Relaxed point defects in Cu2S3 (C2)

Each is one defect in a periodic cell, named by the atoms that it adds and removes. Nearby atoms may have rearranged, and its site needn't be the most stable one. Unless it was free, the lattice is the bulk crystal's, which may come from another functional.

S in place of one Cu atom (Cu23S37, charge -1), relaxed in r2SCAN+rVV10:
60
Lattice="9.8777 0 -0.8173 -4.2035 6.4966 -7.076 4.2035 6.4966 7.076" pbc="T T T"
S 2.063 5.757 -6.629
Cu -0.946 6.907 -6.622
S 3.757 7.935 -5.073
Cu 6.971 4.701 -4.939
Cu 1.761 7.027 -4.783
S -1.001 5.699 -4.628
S 0.326 8.616 -3.787
S 0.399 4.278 -3.741
S 5.644 6.064 -3.695
S 6.683 7.9 -3.275
Cu 3.767 4.831 -3.164
Cu 3.891 9.234 -3.174
S 6.769 3.204 -3.129
S 1.756 5.777 -2.881
S 1.735 10.021 -2.854
Cu -0.954 2.662 -2.762
Cu -1.076 7.112 -2.752
S 8.534 5.718 -1.733
S 8.531 10.05 -1.7
Cu 6.336 5.067 -1.577
Cu 6.453 9.19 -1.376
S 3.536 11.995 -1.362
S 3.486 3.498 -1.287
S 3.569 7.889 -1.336
Cu 1.336 2.734 -1.064
Cu 1.437 7.177 -1.075
Cu 1.455 11.316 -0.897
S 9.857 8.598 -0.804
S 9.822 12.843 -0.792
S 4.656 1.858 -0.583
S 4.904 6.516 -0.352
S 4.926 10.682 -0.424
S 0.13 4.418 -0.072
Cu 8.376 7.049 0.147
Cu 8.304 11.369 0.177
S 6.166 3.758 0.425
S 7.904 2.764 0.463
Cu 3.532 4.877 0.549
S 6.335 7.932 0.533
Cu 3.43 9.209 0.558
S 1.258 1.386 0.832
S 1.477 5.804 0.785
S 1.385 9.999 1.01
Cu 10.975 2.624 1.908
Cu 11.091 6.924 1.95
S 8.201 10.086 2.047
S 8.156 5.79 2.086
S 3.159 3.541 2.418
Cu 6.108 4.902 2.389
S 3.286 7.823 2.421
Cu 6.152 9.258 2.417
S 9.493 4.236 2.831
S 9.638 8.489 2.914
S 4.648 6.403 3.3
S 10.871 5.594 3.793
Cu 8.144 7.109 4.049
S 6.007 7.864 4.222
Cu 3.125 4.91 4.273
S 12.722 7.476 5.081
Cu 10.558 7.084 5.66

S in place of one Cu atom (Cu23S37, charge -3), loosely relaxed in r2SCAN+rVV10:
60
Lattice="9.8777 0 -0.8173 -4.2035 6.4966 -7.076 4.2035 6.4966 7.076" pbc="T T T"
Cu -0.972 6.793 -6.657
S 2.105 5.818 -6.532
S 3.755 8.098 -5.304
Cu 6.973 4.768 -4.964
S -0.964 5.663 -4.667
Cu 1.845 7.128 -4.727
S 5.503 6.176 -3.986
S 0.291 8.59 -3.806
S 0.461 4.271 -3.737
S 6.68 7.84 -3.293
Cu 3.77 9.223 -3.337
S 6.847 3.321 -3.141
Cu 3.889 4.859 -3.102
S 1.812 5.796 -2.884
Cu -1.073 7.045 -2.773
S 1.726 10.069 -2.797
Cu -0.888 2.67 -2.734
S 8.522 5.706 -1.707
S 8.529 10.031 -1.695
Cu 6.331 4.948 -1.52
S 3.436 3.439 -1.352
S 3.558 7.897 -1.391
Cu 6.478 9.166 -1.387
S 3.6 11.804 -1.395
Cu 1.436 7.169 -1.076
Cu 1.273 2.776 -1.044
S 4.545 1.682 -0.818
S 9.862 8.575 -0.776
Cu 1.503 11.358 -0.81
S 9.858 12.84 -0.786
S 4.878 6.453 -0.463
S 4.913 10.546 -0.401
S 0.118 4.399 0.027
Cu 8.378 7.006 0.169
Cu 8.29 11.377 0.166
S 7.554 2.903 0.257
Cu 3.468 4.756 0.488
S 6.35 7.889 0.502
S 5.906 4.042 0.623
Cu 3.433 9.109 0.572
S 1.299 1.36 0.849
S 1.493 5.808 0.795
S 1.401 9.968 1.025
Cu 10.906 2.625 1.907
Cu 11.085 6.948 1.987
S 8.209 10.104 2.037
S 8.26 5.866 2.193
S 3.118 3.497 2.433
S 3.286 7.811 2.45
Cu 6.183 9.209 2.388
Cu 6.215 5.015 2.575
S 9.527 4.241 2.864
S 9.695 8.58 2.935
S 4.642 6.388 3.351
S 10.933 5.608 3.846
Cu 8.19 7.228 4.131
Cu 3.132 4.854 4.277
S 5.984 7.881 4.251
S 12.788 7.533 5.142
Cu 10.685 7.013 5.737

S in place of one Cu atom (Cu23S37, charge -2, atomic moments summing to 0.8 μB), relaxed in r2SCAN+rVV10:
60
Lattice="9.8777 0 -0.8173 -4.2035 6.4966 -7.076 4.2035 6.4966 7.076" pbc="T T T"
S 2.054 5.782 -6.595
Cu -0.974 6.852 -6.637
S 3.746 7.949 -5.133
Cu 6.964 4.733 -4.945
Cu 1.741 7.086 -4.775
S -1.004 5.696 -4.649
S 0.301 8.605 -3.795
S 0.418 4.286 -3.739
S 5.61 6.078 -3.727
S 6.669 7.904 -3.283
Cu 3.766 4.803 -3.169
Cu 3.851 9.23 -3.233
S 6.819 3.229 -3.133
S 1.762 5.795 -2.893
S 1.727 10.037 -2.864
Cu -1.091 7.093 -2.751
Cu -0.897 2.662 -2.738
S 8.528 5.725 -1.721
S 8.529 10.036 -1.695
Cu 6.327 5.037 -1.574
S 3.559 7.901 -1.352
Cu 6.457 9.182 -1.372
S 3.549 11.871 -1.382
S 3.475 3.512 -1.293
Cu 1.326 2.768 -1.09
Cu 1.437 7.178 -1.072
Cu 1.448 11.308 -0.88
S 4.565 1.734 -0.785
S 9.851 8.583 -0.787
S 9.832 12.84 -0.802
S 4.897 6.516 -0.376
S 4.92 10.618 -0.4
S 0.145 4.427 -0.077
Cu 8.381 7.021 0.172
Cu 8.282 11.383 0.162
S 7.868 2.876 0.483
S 6.088 3.845 0.487
Cu 3.542 4.855 0.544
S 6.337 7.914 0.535
Cu 3.41 9.181 0.563
S 1.267 1.384 0.812
S 1.495 5.807 0.791
S 1.379 9.991 1.023
Cu 10.946 2.604 1.885
Cu 11.111 6.918 1.967
S 8.213 10.102 2.025
S 8.19 5.857 2.179
S 3.14 3.515 2.408
Cu 6.118 4.966 2.416
S 3.295 7.826 2.434
Cu 6.19 9.247 2.427
S 9.487 4.247 2.814
S 9.706 8.52 2.905
S 4.649 6.393 3.317
S 10.894 5.574 3.806
Cu 8.21 7.199 4.183
S 6.005 7.865 4.232
Cu 3.132 4.866 4.266
S 12.742 7.503 5.111
Cu 10.627 7.014 5.688
